Relaxed crystal structures

Dy4S3 (R-3m), relaxed in r2SCAN+rVV10:
{"group": "R-3m", "cell": {"a": 3.816, "c": 37.881}, "sites": [["Dy", "6c", 0, 0, 0.1281], ["Dy", "6c", 0, 0, 0.3782], ["S", "3a", 0, 0, 0], ["S", "6c", 0, 0, 0.2478]]}

Lu4S3 (R-3m), relaxed in r2SCAN+rVV10:
{"group": "R-3m", "cell": {"a": 3.7, "c": 37.237}, "sites": [["Lu", "6c", 0, 0, 0.1301], ["Lu", "6c", 0, 0, 0.378], ["S", "3a", 0, 0, 0], ["S", "6c", 0, 0, 0.2476]]}

Tm4S3 (R-3m), relaxed in r2SCAN+rVV10:
{"group": "R-3m", "cell": {"a": 3.741, "c": 37.329}, "sites": [["Tm", "6c", 0, 0, 0.129], ["Tm", "6c", 0, 0, 0.3783], ["S", "3a", 0, 0, 0], ["S", "6c", 0, 0, 0.2477]]}
